Relaxed surfaces of MoLa2O6 (P-3m1)

Miller indices refer to the conventional cell with roughly a = 5.5 Å, c = 4.3 Å. A slab's termination, or an adsorbate's site, needn't be the most stable one. Unless it was free, the lattice is the bulk crystal's, which may come from another functional.

A (10-11) slab (8 La, 4 Mo and 24 O atoms), relaxed in r2SCAN with the first 14 atoms held:
36
Lattice="5.4682 0 0 -2.7341 6.3918 0 0 0 27.7903" pbc="T T F"
O 0 4.767 11.991
La 2.734 4.854 12.128
Mo 0 2.883 12.305
La 2.734 0.913 12.482
O 0 1 12.619
O 1.391 2.982 13.609
O 4.077 2.982 13.609
O -1.391 5.668 14.181
O 1.391 5.668 14.181
O 2.734 1.258 15.172
La 0 1.345 15.309
Mo 0 5.767 15.485
La 2.734 3.796 15.662
O 0 3.883 15.799
O -1.293 6.234 7.855
O 1.293 6.234 7.855
O 0 1.99 8.742
Mo 0 0.148 8.856
O 2.734 4.3 9.044
La 2.734 2.075 9.099
La 0 4.702 9.363
O -1.414 6.347 10.398
O 1.414 6.347 10.398
O 1.41 2.755 11.024
O 4.058 2.755 11.024
O -1.41 5.895 16.766
O 1.41 5.895 16.766
O 1.414 2.303 17.393
O 4.054 2.303 17.393
La 0 3.948 18.427
La 0 0.183 18.691
O 2.734 4.35 18.747
Mo 2.734 2.11 18.935
O 2.734 0.268 19.048
O 1.293 2.416 19.935
O 4.175 2.416 19.935

A (11-22) slab (14 La, 7 Mo and 42 O atoms), relaxed in r2SCAN with the first 23 atoms held:
63
Lattice="6.952 0 0 0 9.4711 0 0 0 27.646" pbc="T T F"
Mo 2.651 0 12.135
O 4.345 3.933 12.117
O 4.383 8.668 12.088
O 0.919 0.803 12.182
O 0.957 5.539 12.152
O 3.289 1.606 12.947
La 6.716 7.893 12.885
O 6.815 3.129 13.011
La 3.387 6.314 13.073
O 5.759 0.803 13.84
O 2.232 3.933 13.776
Mo 0.501 4.736 13.823
O 2.195 8.668 13.806
O 5.721 5.539 13.87
La 4.566 3.157 14.573
O 1.138 6.342 14.635
O 4.665 7.865 14.699
La 1.237 1.579 14.761
Mo 5.302 0 15.511
O 0.044 3.933 15.494
O 3.608 5.539 15.529
O 0.082 8.668 15.464
O 3.571 0.803 15.558
O 0.276 1.132 7.125
O 5.478 8.714 7.824
La 6.442 3.3 8.035
O 1.389 8.236 8.404
Mo 0.043 9.418 8.448
O 1.31 4.191 8.723
O 5.518 5.571 8.827
O 0.122 1.586 9.543
O 4.253 3.187 9.501
La 4.19 7.883 9.673
La 0.735 6.236 9.852
O 6.312 8.758 10.221
O 3.133 5.587 10.327
O 3.142 0.746 10.434
Mo 4.824 4.696 10.454
O 6.513 3.883 10.562
La 1.976 2.979 10.709
O 5.422 6.383 11.282
O 1.988 7.88 11.312
La 5.583 1.595 11.49
La 2.37 7.876 16.156
O 5.965 1.591 16.334
O 2.531 3.089 16.364
La 5.977 6.492 16.937
O 1.44 5.588 17.084
Mo 3.129 4.775 17.192
O 4.812 8.725 17.212
O 4.82 3.884 17.319
O 1.641 0.713 17.425
La 0.266 3.235 17.794
La 3.763 1.588 17.973
O 3.7 6.284 18.145
O 0.879 7.885 18.103
O 2.435 3.9 18.819
O 6.643 5.28 18.923
Mo 0.958 0.053 19.198
O 6.564 1.235 19.242
La 1.511 6.171 19.611
O 2.475 0.757 19.822
O 0.725 8.34 20.521

A (10-12) slab (12 La, 6 Mo and 36 O atoms), relaxed in r2SCAN with the first 22 atoms held:
54
Lattice="5.4682 0 0 0 10.3987 0 0 0 27.9589" pbc="T T F"
O 1.391 2.078 11.73
O 4.077 2.078 11.73
O 1.343 5.78 12.319
O 4.125 5.78 12.319
La 2.734 10.241 12.568
O 0 10.282 12.725
Mo 0 1.772 13.002
O 0 3.661 13.279
La 2.734 3.702 13.436
O 1.343 8.163 13.685
O 4.125 8.163 13.685
O 1.391 1.467 14.274
O 4.077 1.467 14.274
La 0 5.928 14.523
O 2.734 5.969 14.68
Mo 2.734 7.858 14.957
O 2.734 9.747 15.234
La 0 9.788 15.391
O 1.391 3.85 15.64
O 4.077 3.85 15.64
O 1.343 7.553 16.229
O 4.125 7.553 16.229
O 1.457 0.285 7.778
O 4.011 0.285 7.778
Mo 0 0.213 8.793
O 0 8.697 8.88
La 2.734 8.786 8.865
O 0 2.036 9.329
La 2.734 1.854 9.726
O 1.348 6.336 9.776
O 4.12 6.336 9.776
O 1.445 10.192 10.334
O 4.023 10.192 10.334
O 2.734 4.175 10.591
La 0 4.354 10.817
Mo 2.734 6.137 10.949
O 2.734 8.014 11.275
La 0 8.207 11.349
La 2.734 1.423 16.61
O 0 1.616 16.684
Mo 0 3.493 17.01
La 2.734 5.277 17.142
O 0 5.455 17.368
O 1.289 9.837 17.625
O 4.179 9.837 17.625
O 1.386 3.295 18.183
O 4.082 3.295 18.183
La 0 7.776 18.233
O 2.734 7.594 18.63
La 0 0.844 19.093
O 2.734 0.933 19.079
Mo 2.734 9.417 19.166
O 1.277 9.345 20.181
O 4.191 9.345 20.181

A (11-21) slab (10 La, 5 Mo and 30 O atoms), relaxed in r2SCAN with the first 17 atoms held:
45
Lattice="6.952 0 0 0.5005 6.934 0 0 0 28.32" pbc="T T F"
O 2.195 4.236 12.408
O 4.665 5.437 12.432
La 5.538 0.84 12.494
O 0.919 1.952 12.472
O 7.034 5.447 13.541
La 2.415 6.559 13.519
O 3.289 1.963 13.582
O 5.759 3.164 13.605
Mo 5.302 4.933 14.16
O 6.815 0.969 14.738
O 4.846 6.702 14.715
La 1.237 3.307 14.801
O 3.571 4.419 14.779
O 2.232 0.98 15.847
La 4.566 2.092 15.826
O 5.94 4.429 15.888
O 1.458 5.631 15.912
O 6.017 0.485 7.806
O 1.78 0.282 8.845
O 0.676 5.077 9.037
La 4.068 1.307 9.144
Mo 0.535 6.875 9.186
O 5.192 6.028 9.73
O 2.047 2.902 10.116
O 6.166 1.416 10.177
La 3.144 5.247 10.334
O 4.359 3.059 11.038
La 6.588 4.227 11.111
O 0.869 6.338 11.186
O 3.098 0.676 11.34
Mo 2.563 2.466 11.831
Mo 0.589 0.467 16.489
O 7.005 2.256 16.98
O 2.783 3.528 17.134
La 4.016 5.639 17.209
O 6.245 6.807 17.282
La 0.508 4.619 17.986
O 3.937 1.517 18.143
O 1.105 0.03 18.204
O 5.412 3.839 18.59
Mo 3.117 2.991 19.134
La 6.036 1.625 19.176
O 2.976 4.789 19.283
O 1.372 2.65 19.475
O 4.087 2.447 20.514
